Relaxed crystal structures

PbMnO(BO3) (Pnma), relaxed in r2SCAN+U:
{"group": "Pnma", "cell": {"a": 6.809, "b": 5.973, "c": 8.598}, "sites": [["Mn", "4a", 0, 0, 0], ["Pb", "4c", 0.5449, 0.25, 0.1476], ["B", "4c", 0.7938, 0.25, 0.7373], ["O", "4c", 0.8937, 0.25, 0.1043], ["O", "4c", 0.2137, 0.25, 0.9071], ["O", "8d", 0.1631, 0.9516, 0.1888]]}

BeMn2O4 (Pnma), relaxed in r2SCAN+U:
{"group": "Pnma", "cell": {"a": 10.538, "b": 5.521, "c": 4.599}, "sites": [["Mn", "4a", 0, 0, 0], ["Mn", "4c", 0.2682, 0.25, 0.0292], ["Be", "4c", 0.0987, 0.25, 0.4401], ["O", "4c", 0.0821, 0.25, 0.7814], ["O", "4c", 0.4562, 0.25, 0.2321], ["O", "8d", 0.1736, 0.0217, 0.2853]]}

BeMnCrO4 (P21/c), relaxed in r2SCAN+U:
{"group": "P2_1/c", "cell": {"a": 4.579, "b": 9.831, "c": 7.21, "beta": 127.17}, "sites": [["Be", "4e", 0.1743, 0.0934, 0.7445], ["Mn", "2a", 0, 0, 0], ["Mn", "2d", 0.5, 0, 0.5], ["Cr", "4e", 0.2717, 0.7308, 0.2668], ["O", "4e", 0.0538, 0.5606, 0.2716], ["O", "4e", 0.2172, 0.1702, 0.9625], ["O", "4e", 0.2251, 0.6589, 0.9863], ["O", "4e", 0.4949, 0.5953, 0.7677]]}

BeMn2O4 (P21/c), relaxed in r2SCAN+U:
{"group": "P2_1/c", "cell": {"a": 4.599, "b": 9.644, "c": 7.368, "beta": 125.78}, "sites": [["Be", "4e", 0.1687, 0.0904, 0.7433], ["Mn", "2a", 0, 0, 0], ["Mn", "2d", 0.5, 0, 0.5], ["Mn", "4e", 0.2882, 0.7254, 0.2659], ["O", "4e", 0.0384, 0.5689, 0.2616], ["O", "4e", 0.2184, 0.1571, 0.9645], ["O", "4e", 0.216, 0.6537, 0.978], ["O", "4e", 0.4977, 0.5991, 0.7671]]}

BeMn2O4 (Pnma), relaxed in HSE06:
{"group": "Pnma", "cell": {"a": 10.552, "b": 5.477, "c": 4.579}, "sites": [["Mn", "4a", 0, 0, 0], ["Mn", "4c", 0.2672, 0.25, 0.0301], ["Be", "4c", 0.0995, 0.25, 0.4403], ["O", "4c", 0.0813, 0.25, 0.7823], ["O", "4c", 0.4574, 0.25, 0.2329], ["O", "8d", 0.1756, 0.0217, 0.2867]]}

CoMnFeO4 (Pnma), relaxed in r2SCAN+U:
{"group": "Pnma", "cell": {"a": 6.007, "b": 6.039, "c": 8.317}, "sites": [["Mn", "4a", 0, 0, 0], ["Fe", "4c", 0.26, 0.25, 0.7576], ["Co", "4c", 0.0147, 0.25, 0.3711], ["O", "4c", 0.2603, 0.25, 0.9891], ["O", "4c", 0.7897, 0.25, 0.9926], ["O", "8d", 0.9933, 0.9796, 0.2343]]}

CoMnFeO4 (Imma), relaxed in r2SCAN+U:
{"group": "Imma", "cell": {"a": 5.876, "b": 5.819, "c": 8.851}, "sites": [["Mn", "4a", 0, 0, 0], ["Fe", "4c", 0.25, 0.25, 0.25], ["Co", "4e", 0, 0.25, 0.6217], ["O", "8h", 0, 0.0183, 0.2485], ["O", "8i", 0.2224, 0.25, 0.0133]]}

CuMnFeO4 (Imma), relaxed in r2SCAN+U:
{"group": "Imma", "cell": {"a": 5.918, "b": 5.922, "c": 8.381}, "sites": [["Cu", "4e", 0, 0.25, 0.6258], ["Mn", "4a", 0, 0, 0], ["Fe", "4c", 0.25, 0.25, 0.25], ["O", "8h", 0, 0.0197, 0.2299], ["O", "8i", 0.223, 0.25, 0.006]]}

CdMnCrO4 (C2/c), relaxed in r2SCAN+U:
{"group": "C2/c", "cell": {"a": 8.357, "b": 8.579, "c": 6.089, "beta": 131.68}, "sites": [["Cd", "4e", 0, 0.3836, 0.25], ["Mn", "4c", 0.25, 0.25, 0], ["Cr", "4a", 0, 0, 0], ["O", "8f", 0.0173, 0.2311, 0.9888], ["O", "8f", 0.211, 0.0197, 0.9414]]}

CoMnFeO3F (Pnma), relaxed in r2SCAN+U:
{"group": "Pnma", "cell": {"a": 5.96, "b": 6.056, "c": 8.951}, "sites": [["Mn", "4a", 0, 0, 0], ["Fe", "4c", 0.227, 0.25, 0.7202], ["Co", "4c", 0.029, 0.25, 0.3538], ["F", "4c", 0.2651, 0.25, 0.9971], ["O", "4c", 0.7584, 0.25, 0.9927], ["O", "8d", 0.0102, 0.9723, 0.2404]]}

Mn2VO4 (Pna21), relaxed in r2SCAN+U:
{"group": "Pna2_1", "cell": {"a": 10.591, "b": 5.126, "c": 6.249}, "sites": [["Mn", "4a", 0.0081, 0.0091, 0], ["Mn", "4a", 0.2197, 0.4914, 0.2325], ["V", "4a", 0.1021, 0.4397, 0.7264], ["O", "4a", 0.0541, 0.7189, 0.2463], ["O", "4a", 0.0914, 0.7848, 0.7478], ["O", "4a", 0.1666, 0.2636, 0.5099], ["O", "4a", 0.1678, 0.2706, 0.9609]]}

CoMnFeO4 (C2/c), relaxed in r2SCAN+U:
{"group": "C2/c", "cell": {"a": 8.224, "b": 8.284, "c": 5.931, "beta": 132.65}, "sites": [["Fe", "4e", 0, 0.3852, 0.25], ["Mn", "4c", 0.25, 0.25, 0], ["Co", "4a", 0, 0, 0], ["O", "8f", 0.0179, 0.2511, 0.0061], ["O", "8f", 0.2417, 0.0163, 0.9839]]}

CoMnFeO4 (P4122), relaxed in r2SCAN+U:
{"group": "P4_122", "cell": {"a": 5.818, "c": 8.794}, "sites": [["Mn", "4a", 0, 0.2565, 0], ["Co", "4b", 0.5, 0.2539, 0], ["Fe", "4c", 0.2427, 0.2427, 0.375], ["O", "8d", 0.9808, 0.2375, 0.2472], ["O", "8d", 0.512, 0.2379, 0.2488]]}

BeMn2O4 (Pnma), relaxed in r2SCAN+U:
{"group": "Pnma", "cell": {"a": 9.388, "b": 2.885, "c": 10.357}, "sites": [["Mn", "4c", 0.1267, 0.25, 0.5642], ["Mn", "4c", 0.0993, 0.25, 0.2005], ["Be", "4c", 0.1772, 0.25, 0.8746], ["O", "4c", 0.0148, 0.25, 0.861], ["O", "4c", 0.2695, 0.25, 0.7489], ["O", "4c", 0.247, 0.25, 0.0094], ["O", "4c", -0.0054, 0.25, 0.3839]]}

BeMn2O4 (P21/c), relaxed in r2SCAN+U:
{"group": "P2_1/c", "cell": {"a": 6.013, "b": 4.591, "c": 9.721, "beta": 94.85}, "sites": [["Mn", "2a", 0, 0, 0], ["Mn", "2b", 0.5, 0, 0], ["Mn", "4e", 0.2488, 0.9805, 0.2727], ["Be", "4e", 0.2624, 0.4253, 0.0889], ["O", "4e", 0.2389, 0.7673, 0.0972], ["O", "4e", 0.2572, 0.2276, 0.4318], ["O", "4e", 0.4964, 0.2638, 0.1531], ["O", "4e", 0.0555, 0.2498, 0.1576]]}
